Relaxed structures: P6222 CrSi2(10-10) on F-43m InSb(100)

3 cells of CrSi2(10-10) on 4 of InSb(100), with [0001] along [001]; the film is strained by +3.5% and −0.2% in the plane and −0.7% along its normal. The learned potential PET-MAD placed the film on the substrate, for up to three pairs of terminations. DFT then relaxed up to 6 Å on each side of the interface, with the rest of the substrate held and the rest of the film rigid, and the same atoms of each slab alone.

The interface (54 Cr, 28 In, 28 Sb and 108 Si atoms), relaxed in r2SCAN+rVV10:
218
Lattice="4.6157 4.6157 0 -9.2313 9.2313 0 0 0 57.6" pbc="T T F"
Sb -0.364 2.307 6.969
Sb -4.979 6.922 6.969
In -2.288 6.902 6.994
Sb 0.401 6.923 6.971
In -6.904 11.518 6.994
Sb -4.214 11.539 6.971
In -4.61 4.614 8.666
In 0.002 4.613 8.664
In -9.226 9.23 8.666
In -4.613 9.229 8.664
Sb -2.303 4.629 10.323
Sb 2.312 4.602 10.32
Sb -6.919 9.244 10.323
Sb -2.304 9.218 10.32
In -2.308 2.308 11.936
In 2.308 2.308 11.936
In -6.923 6.923 11.936
In -2.308 6.924 11.936
Sb 0 2.308 13.568
Sb -4.616 6.923 13.568
Sb 0 6.923 13.568
Sb -4.616 11.539 13.568
In 0 0 15.2
In -4.616 4.616 15.2
In 0 4.616 15.2
In -4.616 9.231 15.2
Sb -2.308 4.616 16.832
Sb 2.308 4.616 16.832
Sb -6.923 9.231 16.832
Sb -2.308 9.231 16.832
In -2.308 2.308 18.464
In 2.308 2.308 18.464
In -6.923 6.923 18.464
In -2.308 6.924 18.464
Sb 0 2.308 20.096
Sb -4.616 6.923 20.096
Sb 0 6.923 20.096
Sb -4.616 11.539 20.096
In 0 0 21.727
In -4.616 4.616 21.727
In 0 4.616 21.727
In -4.616 9.231 21.727
Sb 2.278 4.613 23.306
Sb -2.307 4.839 23.296
Sb -2.366 9.465 23.409
Sb -6.913 9.123 23.453
In 2.151 7.056 24.674
In 2.061 2.306 24.926
In -2.609 7.141 24.961
In -2.351 11.552 25.459
Sb -0.123 7.229 26.359
Sb -0.36 2.111 26.465
Sb -4.954 12.041 26.782
Sb -4.366 6.001 26.944
In -0.071 4.698 27.482
In -6.745 9.491 27.545
Cr -0.271 0.45 28.45
Cr -3.399 3.834 28.438
Cr -6.313 6.844 28.466
Si 2.131 4.366 28.927
Si -3.966 10.611 28.891
Si -0.953 7.607 29.038
Si -1.908 2.098 29.428
Si 1.162 2.109 29.52
Si -1.852 5.222 29.567
Si -4.956 5.255 29.564
Si -8.079 8.204 29.624
Si -4.887 8.312 29.579
Cr 0.429 5.991 30.248
Cr -2.612 9.025 30.235
Cr -5.7 12.119 30.337
Si -0.328 0.609 30.841
Si -0.307 3.631 30.847
Si -3.388 3.689 30.83
Si -6.428 6.806 30.852
Si -3.371 6.785 30.913
Si -6.446 9.866 30.893
Si 1.986 4.459 31.431
Si -1.067 7.548 31.492
Si -4.147 10.63 31.451
Cr 1.208 2.15 32.12
Cr -1.855 2.159 32.09
Cr -1.854 5.238 32.109
Cr -4.914 5.258 32.103
Cr -7.978 8.322 32.112
Cr -4.911 8.328 32.131
Si 0.467 6.001 32.718
Si -2.611 9.094 32.727
Si -5.695 12.17 32.726
Si -0.307 3.697 33.349
Si -0.304 0.626 33.365
Si -3.375 3.698 33.355
Si -6.46 6.783 33.364
Si -3.382 6.787 33.376
Si -6.458 9.867 33.371
Cr 2.006 4.481 33.981
Cr -1.066 7.562 33.98
Cr -4.144 10.637 33.986
Si -1.852 2.171 34.602
Si 1.248 2.169 34.6
Si -4.93 5.248 34.602
Si -1.829 5.247 34.6
Si -8.007 8.326 34.602
Si -4.906 8.324 34.6
Si 0.466 6.015 35.228
Si -2.611 9.092 35.228
Si -5.688 12.169 35.228
Cr -0.301 0.63 35.854
Cr -3.378 3.707 35.854
Cr -0.305 3.709 35.852
Cr -6.455 6.784 35.854
Cr -3.382 6.786 35.852
Cr -6.459 9.863 35.852
Si 2.005 4.477 36.488
Si -1.072 7.554 36.488
Si -4.149 10.632 36.488
Si -1.827 2.167 37.111
Si 1.221 2.174 37.109
Si -4.904 5.244 37.111
Si -1.856 5.251 37.109
Si -7.981 8.321 37.111
Si -4.933 8.328 37.109
Cr 0.466 6.018 37.732
Cr -2.611 9.095 37.732
Cr -5.688 12.172 37.732
Si -0.314 0.633 38.353
Si -3.391 3.71 38.353
Si -0.29 3.708 38.351
Si -6.468 6.787 38.353
Si -3.367 6.785 38.351
Si -6.444 9.862 38.351
Si 2.004 4.476 38.979
Si -1.073 7.553 38.979
Si -4.15 10.631 38.979
Cr -1.84 2.168 39.605
Cr 1.234 2.17 39.603
Cr -4.917 5.245 39.605
Cr -1.843 5.247 39.603
Cr -7.994 8.323 39.605
Cr -4.92 8.325 39.603
Si 0.466 6.016 40.239
Si -2.611 9.093 40.239
Si -5.688 12.17 40.239
Si -0.289 0.628 40.862
Si -3.366 3.705 40.862
Si -0.317 3.712 40.861
Si -6.443 6.782 40.862
Si -3.394 6.79 40.861
Si -6.472 9.867 40.861
Cr 2.005 4.479 41.483
Cr -1.072 7.556 41.483
Cr -4.149 10.633 41.483
Si -1.852 2.171 42.105
Si 1.248 2.169 42.102
Si -4.93 5.248 42.105
Si -1.829 5.247 42.102
Si -8.007 8.326 42.105
Si -4.906 8.324 42.102
Si 0.466 6.015 42.73
Si -2.611 9.092 42.73
Si -5.688 12.169 42.73
Cr -0.301 0.63 43.357
Cr -3.378 3.707 43.357
Cr -0.305 3.709 43.354
Cr -6.455 6.784 43.357
Cr -3.382 6.786 43.354
Cr -6.459 9.863 43.354
Si 2.005 4.477 43.99
Si -1.072 7.554 43.99
Si -4.149 10.632 43.99
Si -1.827 2.167 44.614
Si 1.221 2.174 44.612
Si -4.904 5.244 44.614
Si -1.856 5.251 44.612
Si -7.981 8.321 44.614
Si -4.933 8.328 44.612
Cr 0.466 6.018 45.234
Cr -2.611 9.095 45.234
Cr -5.688 12.172 45.234
Si -0.306 0.636 45.864
Si -3.383 3.713 45.864
Si -0.294 3.707 45.866
Si -6.46 6.791 45.864
Si -3.371 6.784 45.866
Si -6.448 9.861 45.866
Si 2.007 4.477 46.493
Si -1.07 7.554 46.493
Si -4.147 10.631 46.493
Cr -1.835 2.178 47.078
Cr 1.234 2.168 47.089
Cr -1.843 5.245 47.089
Cr -4.912 5.255 47.078
Cr -7.989 8.332 47.078
Cr -4.92 8.322 47.089
Si 0.475 6.023 47.781
Si -2.603 9.101 47.781
Si -5.68 12.178 47.781
Si -0.269 0.623 48.367
Si -3.346 3.7 48.367
Si -0.315 3.721 48.378
Si -6.423 6.777 48.367
Si -3.393 6.798 48.378
Si -6.47 9.875 48.378
Cr 2.053 4.499 48.935
Cr -1.024 7.577 48.935
Cr -4.101 10.654 48.935
Si -1.774 2.124 49.694
Si 1.277 2.243 49.699
Si -4.851 5.201 49.694
Si -1.8 5.32 49.699
Si -7.928 8.278 49.694
Si -4.877 8.397 49.699
Si 0.501 5.935 50.272
Si -2.576 9.012 50.272
Si -5.653 12.09 50.272
Cr -0.273 3.735 50.671
Cr -3.35 6.812 50.671
Cr -6.427 9.889 50.671

The strained slab of P6222 CrSi2(10-10) alone (54 Cr and 108 Si atoms), relaxed in r2SCAN+rVV10:
162
Lattice="4.6157 4.6157 0 -9.2313 9.2313 0 0 0 35.84" pbc="T T F"
Cr -0.433 0.619 6.863
Cr -3.51 3.696 6.863
Cr -6.587 6.773 6.863
Si 2.009 4.525 7.276
Si -1.068 7.602 7.276
Si -4.146 10.679 7.276
Si -1.972 2.197 7.828
Si -5.049 5.274 7.828
Si -8.127 8.351 7.828
Si 1.122 2.147 7.855
Si -1.955 5.224 7.855
Si -5.032 8.301 7.855
Cr 0.353 6.012 8.58
Cr -2.724 9.089 8.58
Cr -5.801 12.167 8.58
Si -0.428 0.673 9.175
Si -3.505 3.75 9.175
Si -0.394 3.737 9.183
Si -6.582 6.827 9.175
Si -3.471 6.814 9.183
Si -6.548 9.891 9.183
Si 1.891 4.514 9.762
Si -1.186 7.591 9.762
Si -4.264 10.668 9.762
Cr -1.948 2.218 10.41
Cr 1.12 2.214 10.426
Cr -5.025 5.295 10.41
Cr -1.957 5.291 10.426
Cr -8.102 8.372 10.41
Cr -5.034 8.368 10.426
Si 0.358 6.061 11.034
Si -2.719 9.138 11.034
Si -5.796 12.215 11.034
Si -0.406 0.678 11.675
Si -3.484 3.755 11.675
Si -0.411 3.756 11.673
Si -6.561 6.832 11.675
Si -3.488 6.833 11.673
Si -6.565 9.91 11.673
Cr 1.904 4.531 12.297
Cr -1.173 7.608 12.297
Cr -4.25 10.685 12.297
Si -1.957 2.221 12.915
Si 1.144 2.219 12.912
Si -5.034 5.298 12.915
Si -1.933 5.296 12.912
Si -8.111 8.375 12.915
Si -5.01 8.373 12.912
Si 0.361 6.064 13.54
Si -2.716 9.141 13.54
Si -5.793 12.219 13.54
Cr -0.406 0.679 14.166
Cr -3.483 3.756 14.166
Cr -0.409 3.758 14.164
Cr -6.56 6.833 14.166
Cr -3.486 6.835 14.164
Cr -6.563 9.913 14.164
Si 1.9 4.527 14.8
Si -1.177 7.604 14.8
Si -4.254 10.681 14.8
Si -1.932 2.216 15.424
Si 1.117 2.223 15.422
Si -5.009 5.293 15.424
Si -1.96 5.3 15.422
Si -8.086 8.37 15.424
Si -5.037 8.377 15.422
Cr 0.362 6.067 16.044
Cr -2.715 9.144 16.044
Cr -5.793 12.221 16.044
Si -0.418 0.682 16.666
Si -3.495 3.759 16.666
Si -0.395 3.757 16.663
Si -6.572 6.837 16.666
Si -3.472 6.834 16.663
Si -6.549 9.912 16.663
Si 1.9 4.526 17.291
Si -1.177 7.603 17.291
Si -4.254 10.68 17.291
Cr -1.944 2.218 17.918
Cr 1.129 2.22 17.915
Cr -5.021 5.295 17.918
Cr -1.948 5.297 17.915
Cr -8.098 8.372 17.918
Cr -5.025 8.374 17.915
Si 0.362 6.065 18.551
Si -2.715 9.143 18.551
Si -5.792 12.22 18.551
Si -0.393 0.677 19.175
Si -3.47 3.755 19.175
Si -0.422 3.762 19.173
Si -6.548 6.832 19.175
Si -3.499 6.839 19.173
Si -6.576 9.916 19.173
Cr 1.9 4.529 19.795
Cr -1.177 7.606 19.795
Cr -4.254 10.683 19.795
Si -1.957 2.221 20.417
Si 1.144 2.219 20.415
Si -5.034 5.298 20.417
Si -1.933 5.296 20.415
Si -8.111 8.375 20.417
Si -5.01 8.373 20.415
Si 0.361 6.064 21.043
Si -2.716 9.141 21.043
Si -5.793 12.219 21.043
Cr -0.406 0.679 21.669
Cr -3.483 3.756 21.669
Cr -0.409 3.758 21.666
Cr -6.56 6.833 21.669
Cr -3.486 6.835 21.666
Cr -6.563 9.913 21.666
Si 1.9 4.527 22.302
Si -1.177 7.604 22.302
Si -4.254 10.681 22.302
Si -1.932 2.216 22.926
Si 1.117 2.223 22.924
Si -5.009 5.293 22.926
Si -1.96 5.3 22.924
Si -8.086 8.37 22.926
Si -5.037 8.377 22.924
Cr 0.362 6.067 23.546
Cr -2.715 9.144 23.546
Cr -5.793 12.221 23.546
Si -0.411 0.686 24.176
Si -3.488 3.763 24.176
Si -0.398 3.756 24.178
Si -6.565 6.84 24.176
Si -3.475 6.833 24.178
Si -6.552 9.91 24.178
Si 1.902 4.526 24.805
Si -1.175 7.603 24.805
Si -4.252 10.68 24.805
Cr -1.939 2.227 25.39
Cr 1.129 2.217 25.401
Cr -5.017 5.304 25.39
Cr -1.948 5.294 25.401
Cr -8.094 8.382 25.39
Cr -5.025 8.371 25.401
Si 0.37 6.073 26.094
Si -2.707 9.15 26.094
Si -5.784 12.227 26.094
Si -0.374 0.672 26.679
Si -3.451 3.749 26.679
Si -0.42 3.77 26.691
Si -6.528 6.826 26.679
Si -3.497 6.847 26.691
Si -6.574 9.924 26.691
Cr 1.949 4.549 27.248
Cr -1.128 7.626 27.248
Cr -4.205 10.703 27.248
Si -1.878 2.173 28.007
Si 1.173 2.292 28.011
Si -4.955 5.25 28.007
Si -1.904 5.369 28.011
Si -8.033 8.327 28.007
Si -4.981 8.446 28.011
Si 0.397 5.985 28.585
Si -2.68 9.062 28.585
Si -5.758 12.139 28.585
Cr -0.377 3.785 28.983
Cr -3.454 6.862 28.983
Cr -6.532 9.939 28.983

The interface (54 Cr, 28 In, 28 Sb and 108 Si atoms), relaxed in r2SCAN+rVV10:
218
Lattice="4.6157 4.6157 0 -9.2313 9.2313 0 0 0 60.48" pbc="T T F"
Sb 0.006 2.305 7.598
Sb -4.61 6.92 7.598
In 0.005 0.554 9.706
In 0.006 4.045 9.71
In -4.611 5.17 9.706
In -4.609 8.661 9.71
Sb -2.301 4.619 11.234
Sb 2.311 4.62 11.236
Sb -6.917 9.235 11.234
Sb -2.305 9.236 11.236
In -2.288 6.929 12.895
In 2.287 6.929 12.893
In -6.903 11.545 12.895
In -2.329 11.545 12.893
Sb 0 2.308 14.516
Sb -4.616 6.923 14.516
Sb 0 6.923 14.516
Sb -4.616 11.539 14.516
In 0 0 16.148
In -4.616 4.616 16.148
In 0 4.616 16.148
In -4.616 9.231 16.148
Sb -2.308 4.616 17.78
Sb 2.308 4.616 17.78
Sb -6.923 9.231 17.78
Sb -2.308 9.231 17.78
In -2.308 2.308 19.412
In 2.308 2.308 19.412
In -6.923 6.923 19.412
In -2.308 6.924 19.412
Sb 0 2.308 21.044
Sb -4.616 6.923 21.044
Sb 0 6.923 21.044
Sb -4.616 11.539 21.044
In 0 0 22.676
In -4.616 4.616 22.676
In 0 4.616 22.676
In -4.616 9.231 22.676
Sb -2.308 4.616 24.308
Sb 2.308 4.616 24.308
Sb -6.923 9.231 24.308
Sb -2.308 9.231 24.308
In -6.864 11.538 25.836
In -2.219 2.345 25.993
In -2.103 6.881 25.984
In -2.624 11.591 26.021
Sb -4.675 6.787 27.198
Sb 0.101 1.616 27.416
Sb 0.207 6.694 27.804
Sb -4.988 11.555 27.923
In -4.042 8.98 28.777
In 1.316 3.742 28.942
In -0.69 9.192 28.866
Sb -2.17 5.311 29.723
In -1.206 1.391 29.956
Sb -7.406 7.595 30.084
Cr 0.438 6.002 30.611
Cr -5.688 12.358 30.596
Cr -2.443 9.407 30.777
Si -3.255 7.188 31.099
Si -6.454 10.143 31.077
Si -0.291 3.79 31.232
Si -2.747 3.106 31.649
Si -0.946 7.695 31.686
Si 1.961 4.455 31.796
Si -5.48 6.129 31.839
Si -8.772 9.209 31.803
Si -4.212 10.632 31.778
Cr 1.268 2.216 32.472
Cr -1.774 5.301 32.458
Cr -4.807 8.429 32.494
Si 0.539 6.104 33.042
Si -5.618 12.271 33.038
Si -1.049 1.532 33.137
Si -4.056 4.606 33.139
Si -7.121 7.67 33.1
Si -2.48 9.247 33.089
Si -3.242 6.918 33.631
Si -6.359 9.959 33.642
Si -0.234 3.806 33.698
Cr -2.536 3.03 34.331
Cr 2.087 4.573 34.313
Cr -0.958 7.664 34.318
Cr -8.683 9.193 34.32
Cr -4.056 10.766 34.304
Cr -5.559 6.139 34.359
Si 1.327 2.259 34.943
Si -1.756 5.36 34.943
Si -4.801 8.441 34.94
Si -0.977 1.504 35.59
Si -4.049 4.594 35.596
Si 0.556 6.127 35.581
Si -7.119 7.671 35.586
Si -2.507 9.216 35.578
Si -5.596 12.279 35.574
Cr -0.199 3.822 36.198
Cr -3.263 6.908 36.203
Cr -6.352 9.981 36.195
Si -2.51 3.065 36.816
Si 2.108 4.58 36.819
Si -5.587 6.142 36.816
Si -0.969 7.657 36.819
Si -8.664 9.22 36.816
Si -4.046 10.735 36.819
Si 1.336 2.283 37.445
Si -1.741 5.36 37.445
Si -4.818 8.437 37.445
Cr -0.97 1.512 38.068
Cr -4.047 4.589 38.068
Cr 0.567 6.132 38.071
Cr -7.124 7.666 38.068
Cr -2.511 9.209 38.071
Cr -5.588 12.286 38.071
Si -0.201 3.822 38.705
Si -3.279 6.899 38.705
Si -6.356 9.976 38.705
Si -2.505 3.038 39.326
Si 2.103 4.605 39.328
Si -5.582 6.115 39.326
Si -0.974 7.682 39.328
Si -8.659 9.192 39.326
Si -4.051 10.759 39.328
Cr 1.339 2.283 39.949
Cr -1.738 5.36 39.949
Cr -4.815 8.437 39.949
Si -0.971 1.527 40.568
Si -4.048 4.604 40.568
Si 0.57 6.119 40.57
Si -7.125 7.681 40.568
Si -2.507 9.196 40.57
Si -5.585 12.273 40.57
Si -0.203 3.821 41.196
Si -3.28 6.898 41.196
Si -6.357 9.976 41.196
Cr -2.509 3.051 41.82
Cr 2.105 4.593 41.822
Cr -5.586 6.128 41.82
Cr -0.972 7.67 41.822
Cr -8.663 9.205 41.82
Cr -4.049 10.747 41.822
Si 1.337 2.283 42.456
Si -1.74 5.36 42.456
Si -4.817 8.438 42.456
Si -0.966 1.5 43.077
Si -4.044 4.577 43.077
Si 0.565 6.144 43.079
Si -7.121 7.654 43.077
Si -2.512 9.221 43.079
Si -5.589 12.298 43.079
Cr -0.2 3.822 43.7
Cr -3.277 6.899 43.7
Cr -6.354 9.976 43.7
Si -2.51 3.065 44.319
Si 2.108 4.58 44.321
Si -5.587 6.142 44.319
Si -0.969 7.657 44.321
Si -8.664 9.22 44.319
Si -4.046 10.735 44.321
Si 1.336 2.283 44.947
Si -1.741 5.36 44.947
Si -4.818 8.437 44.947
Cr -0.97 1.512 45.571
Cr -4.047 4.589 45.571
Cr 0.567 6.132 45.573
Cr -7.124 7.666 45.571
Cr -2.511 9.209 45.573
Cr -5.588 12.286 45.573
Si -0.201 3.822 46.207
Si -3.279 6.899 46.207
Si -6.356 9.976 46.207
Si -2.505 3.038 46.828
Si 2.103 4.605 46.83
Si -5.582 6.115 46.828
Si -0.974 7.682 46.83
Si -8.659 9.192 46.828
Si -4.051 10.759 46.83
Cr 1.339 2.283 47.451
Cr -1.738 5.36 47.451
Cr -4.815 8.437 47.451
Si -0.972 1.523 48.082
Si -4.05 4.6 48.082
Si 0.573 6.126 48.08
Si -7.127 7.678 48.082
Si -2.504 9.204 48.08
Si -5.581 12.281 48.08
Si -0.202 3.824 48.709
Si -3.279 6.901 48.709
Si -6.356 9.978 48.709
Cr -2.511 3.051 49.306
Cr 2.115 4.598 49.295
Cr -5.588 6.128 49.306
Cr -0.962 7.675 49.295
Cr -8.665 9.205 49.306
Cr -4.04 10.752 49.295
Si 1.345 2.292 49.998
Si -1.733 5.369 49.998
Si -4.81 8.446 49.998
Si -0.958 1.501 50.595
Si -4.035 4.579 50.595
Si 0.559 6.163 50.584
Si -7.112 7.656 50.595
Si -2.518 9.241 50.584
Si -5.595 12.318 50.584
Cr -0.18 3.87 51.152
Cr -3.257 6.947 51.152
Cr -6.334 10.025 51.152
Si -2.436 3.094 51.916
Si 2.06 4.659 51.911
Si -5.513 6.171 51.916
Si -1.017 7.736 51.911
Si -8.591 9.249 51.916
Si -4.094 10.813 51.911
Si 1.256 2.318 52.489
Si -1.821 5.395 52.489
Si -4.898 8.472 52.489
Cr -0.944 1.544 52.888
Cr -4.021 4.621 52.888
Cr -7.098 7.698 52.888
